Relaxed structures: Fm-3m Au(110) on Cmcm Al2TiO5(011)

8 cells of Au(110) on 2 of Al2TiO5(011), with [1-11] along [100]; the film is strained by +4.9% and −4.0% in the plane and −0.9% along its normal. The learned potential PET-MAD placed the film on the substrate, for up to three pairs of terminations. DFT then relaxed up to 6 Å on each side of the interface, with the rest of the substrate held and the rest of the film rigid, and the same atoms of each slab alone.

The interface (Al48Au64O120Ti24), relaxed in r2SCAN+rVV10:
256
Lattice="-7.1802 0 0 -3.5901 -13.4145 0 0 0 46.08" pbc="T T F"
O -8.976 -9.37 7.137
O -5.386 -9.37 7.137
O -7.183 -6.997 7.48
O -3.593 -6.997 7.48
Ti -7.182 -8.76 7.637
Ti -3.592 -8.76 7.637
Al -8.975 -11.176 7.867
Al -5.385 -11.176 7.867
O -7.18 -10.959 7.885
O -3.59 -10.959 7.885
O -8.976 -12.979 8.053
O -5.386 -12.979 8.053
Al -7.182 -5.582 8.554
Al -3.591 -5.582 8.554
O -7.181 -3.708 8.604
O -3.591 -3.708 8.604
O -5.387 -5.373 8.832
O -1.797 -5.373 8.832
Al -5.386 -3.437 9.153
Al -1.796 -3.437 9.153
O -7.181 -8.903 9.421
O -3.591 -8.903 9.421
O -8.976 -11.033 9.721
O -5.385 -11.033 9.721
Ti -8.977 -13.302 9.765
Ti -5.387 -13.302 9.765
O -5.386 -1.742 9.828
O -1.796 -1.742 9.828
Al -7.181 -10.804 9.959
Al -3.591 -10.804 9.959
O -7.18 -12.751 10.399
O -3.59 -12.751 10.399
O -7.18 -6.234 10.411
O -3.59 -6.234 10.411
O -5.387 -3.902 10.947
O -1.797 -3.902 10.947
Ti -5.385 -5.725 10.95
Ti -1.794 -5.725 10.95
Al -7.18 -8.195 11.084
Al -3.59 -8.195 11.084
O -8.975 -7.819 11.302
O -5.385 -7.819 11.302
O -7.181 -10.004 11.577
O -3.59 -10.004 11.577
Al -5.386 -2.212 11.715
Al -1.796 -2.212 11.715
O -7.181 -2.043 12.126
O -3.591 -2.043 12.126
O -5.386 -0.31 12.052
O -1.796 -0.31 12.052
Al -7.181 -0.075 12.455
Al -3.591 -0.075 12.455
O -5.385 -5.742 12.744
O -1.795 -5.742 12.744
O -7.18 -7.937 13.015
O -3.59 -7.937 13.015
O -7.18 -11.872 13.341
O -3.59 -11.872 13.341
Al -8.975 -7.563 13.261
Al -5.385 -7.563 13.261
Ti -7.18 -10.039 13.39
Ti -3.59 -10.039 13.39
O -5.385 -3.01 13.723
O -1.795 -3.01 13.723
O -8.975 -9.517 13.93
O -5.385 -9.517 13.93
Ti -7.18 -2.488 14.262
Ti -3.59 -2.488 14.262
O -7.18 -0.655 14.312
O -3.59 -0.655 14.312
Al -5.385 -4.964 14.392
Al -1.795 -4.964 14.392
O -7.18 -4.59 14.637
O -3.59 -4.59 14.637
O -8.975 -6.785 14.909
O -5.385 -6.785 14.909
Al -7.18 -12.448 15.143
Al -3.59 -12.448 15.143
O -8.975 -12.216 15.526
O -5.385 -12.216 15.526
O -7.18 -10.483 15.479
O -3.59 -10.483 15.479
Al -8.975 -10.25 15.861
Al -5.385 -10.25 15.861
O -7.18 -2.499 16.096
O -3.59 -2.499 16.096
O -5.385 -4.694 16.367
O -1.795 -4.694 16.367
Al -7.18 -4.32 16.613
Al -3.59 -4.32 16.613
O -8.975 -8.629 16.692
O -5.385 -8.629 16.692
Ti -8.975 -6.796 16.742
Ti -5.385 -6.796 16.742
O -7.18 -13.182 17.075
O -3.59 -13.182 17.075
O -7.18 -6.274 17.281
O -3.59 -6.274 17.281
Ti -8.975 -12.66 17.614
Ti -5.385 -12.66 17.614
O -8.975 -10.827 17.664
O -5.385 -10.827 17.664
Al -7.18 -1.722 17.744
Al -3.59 -1.722 17.744
O -5.385 -1.347 17.989
O -1.795 -1.347 17.989
O -7.18 -3.542 18.26
O -3.59 -3.542 18.26
Al -8.975 -9.206 18.495
Al -5.385 -9.206 18.495
O -8.975 -7.24 18.83
O -5.385 -7.24 18.83
O -7.18 -8.973 18.877
O -3.59 -8.973 18.877
Al -7.18 -7.008 19.213
Al -3.59 -7.008 19.213
O -8.975 -12.671 19.448
O -5.385 -12.671 19.448
O -7.18 -1.452 19.719
O -3.59 -1.452 19.719
O -7.18 -5.386 20.044
O -3.59 -5.386 20.044
Al -5.385 -1.077 19.964
Al -1.795 -1.077 19.964
Ti -7.18 -3.553 20.094
Ti -3.59 -3.553 20.094
O -8.975 -9.939 20.427
O -5.385 -9.939 20.427
O -5.385 -3.032 20.633
O -1.795 -3.032 20.633
Ti -7.18 -9.417 20.966
Ti -3.59 -9.417 20.966
O -7.18 -7.584 21.015
O -3.59 -7.584 21.015
Al -8.975 -11.893 21.095
Al -5.385 -11.893 21.095
O -7.18 -11.519 21.341
O -3.59 -11.519 21.341
O -5.385 -0.306 21.606
O -1.795 -0.307 21.606
Al -7.179 -5.966 21.899
Al -3.592 -5.966 21.898
O -7.181 -4 22.23
O -3.59 -4 22.228
O -5.385 -5.732 22.292
O -1.796 -5.732 22.302
Al -5.385 -3.827 22.643
Al -1.796 -3.826 22.638
O -7.177 -9.439 22.786
O -3.596 -9.438 22.787
O -8.976 -11.64 23.051
O -5.386 -11.642 23.052
Al -7.181 -11.258 23.264
Al -3.59 -11.253 23.275
O -5.384 -2.145 23.413
O -1.796 -2.149 23.411
Ti -5.388 -0.321 23.412
Ti -1.792 -0.319 23.412
O -7.187 -6.693 23.944
O -7.18 -13.234 23.958
O -3.59 -13.232 23.959
O -3.586 -6.691 23.952
Al -3.6 -8.655 24.424
Al -7.176 -8.646 24.414
O -5.384 -4.304 24.511
O -1.797 -4.311 24.523
Ti -5.386 -6.156 24.581
Ti -1.796 -6.154 24.577
O -8.977 -8.384 24.654
O -5.388 -8.379 24.67
O -7.18 -10.558 24.917
O -3.588 -10.545 24.929
Al -5.386 -2.633 25.22
Al -1.795 -2.629 25.212
O -5.385 -0.698 25.535
O -1.796 -0.701 25.53
O -7.183 -2.378 25.73
O -3.587 -2.376 25.741
Al -7.179 -0.512 25.829
Al -3.591 -0.512 25.808
O -5.395 -6.399 26.306
O -1.78 -6.419 26.336
O -7.189 -8.487 26.442
O -3.589 -8.462 26.448
Al -8.98 -8.23 26.517
Al -5.386 -8.203 26.573
Ti -7.163 -10.682 26.697
Ti -3.617 -10.723 26.72
O -7.177 -12.484 26.853
O -3.611 -12.483 26.86
O -8.969 -10.091 27.077
O -5.395 -10.107 27.077
Au -1.508 -5.63 28.838
Au -3.76 -3.95 28.879
Au -5.969 -2.287 28.912
Au -1.029 -0.656 29.035
Au -6.399 -7.276 29.062
Au -6.886 -12.4 29.186
Au -9.163 -10.677 29.337
Au -4.187 -8.928 29.256
Au -6.205 -4.761 30.234
Au -1.285 -3.171 30.16
Au -8.861 -8.046 30.309
Au -3.936 -6.376 30.286
Au -3.53 -1.533 30.281
Au -9.38 -13.279 30.365
Au -4.438 -11.55 30.373
Au -6.67 -9.814 30.371
Au -8.623 -5.593 31.76
Au -3.732 -3.974 31.826
Au -6.01 -2.342 31.842
Au -6.891 -12.392 31.903
Au -6.383 -7.298 31.892
Au -1.09 -0.693 31.871
Au -9.125 -10.698 32.004
Au -4.15 -8.992 31.989
Au -8.855 -8.109 33.238
Au -3.919 -6.447 33.245
Au -6.196 -4.814 33.243
Au -1.273 -3.17 33.238
Au -3.528 -1.506 33.245
Au -9.362 -13.256 33.271
Au -4.428 -11.569 33.281
Au -6.645 -9.843 33.272
Au -6.872 -12.373 34.748
Au -9.115 -10.697 34.748
Au -4.179 -9.02 34.748
Au -6.423 -7.343 34.748
Au -8.667 -5.666 34.748
Au -3.73 -3.989 34.748
Au -5.974 -2.312 34.748
Au -1.038 -0.636 34.748
Au -9.338 -13.216 36.128
Au -4.402 -11.54 36.128
Au -6.645 -9.863 36.128
Au -8.889 -8.186 36.128
Au -3.953 -6.509 36.128
Au -6.197 -4.832 36.128
Au -1.26 -3.156 36.128
Au -3.504 -1.479 36.128
Au -6.87 -12.38 37.733
Au -9.114 -10.703 37.733
Au -4.177 -9.027 37.733
Au -6.421 -7.35 37.733
Au -8.665 -5.673 37.733
Au -3.728 -3.996 37.733
Au -5.972 -2.319 37.733
Au -1.036 -0.643 37.733
Au -9.336 -13.22 38.95
Au -4.399 -11.543 38.95
Au -6.643 -9.866 38.95
Au -8.887 -8.189 38.95
Au -3.951 -6.512 38.95
Au -6.194 -4.835 38.95
Au -1.258 -3.159 38.95
Au -3.502 -1.482 38.95

The strained slab of Fm-3m Au(110) alone (Au64), relaxed in r2SCAN+rVV10:
64
Lattice="-7.1802 0 0 -3.5901 -13.4145 0 0 0 23.04" pbc="T T F"
Au -6.88 -12.384 6.575
Au -9.121 -10.704 6.576
Au -4.183 -9.025 6.573
Au -6.428 -7.348 6.574
Au -8.674 -5.673 6.574
Au -3.739 -3.996 6.573
Au -5.985 -2.323 6.575
Au -1.047 -0.648 6.577
Au -9.35 -13.218 7.793
Au -4.412 -11.541 7.787
Au -6.654 -9.864 7.786
Au -8.897 -8.187 7.793
Au -3.963 -6.513 7.796
Au -6.209 -4.836 7.795
Au -1.275 -3.16 7.797
Au -3.518 -1.482 7.791
Au -6.877 -12.381 9.395
Au -9.123 -10.705 9.395
Au -4.189 -9.031 9.394
Au -6.432 -7.353 9.395
Au -8.674 -5.676 9.396
Au -3.736 -3.998 9.396
Au -5.981 -2.32 9.397
Au -1.042 -0.642 9.396
Au -9.342 -13.22 10.767
Au -4.407 -11.543 10.768
Au -6.652 -9.867 10.765
Au -8.897 -8.191 10.767
Au -3.96 -6.516 10.767
Au -6.202 -4.837 10.768
Au -1.265 -3.159 10.767
Au -3.509 -1.482 10.767
Au -6.871 -12.383 12.264
Au -9.114 -10.706 12.264
Au -4.178 -9.029 12.264
Au -6.422 -7.352 12.264
Au -8.666 -5.676 12.264
Au -3.729 -3.999 12.264
Au -5.973 -2.322 12.264
Au -1.037 -0.645 12.264
Au -9.337 -13.226 13.645
Au -4.401 -11.549 13.645
Au -6.645 -9.873 13.645
Au -8.888 -8.196 13.645
Au -3.952 -6.519 13.645
Au -6.196 -4.842 13.645
Au -1.259 -3.165 13.645
Au -3.503 -1.488 13.645
Au -6.869 -12.39 15.25
Au -9.113 -10.713 15.25
Au -4.176 -9.036 15.25
Au -6.42 -7.359 15.25
Au -8.664 -5.683 15.25
Au -3.728 -4.006 15.25
Au -5.971 -2.329 15.25
Au -1.035 -0.652 15.25
Au -9.335 -13.229 16.467
Au -4.398 -11.552 16.467
Au -6.642 -9.876 16.467
Au -8.886 -8.199 16.467
Au -3.95 -6.522 16.467
Au -6.194 -4.845 16.467
Au -1.257 -3.168 16.467
Au -3.501 -1.491 16.467
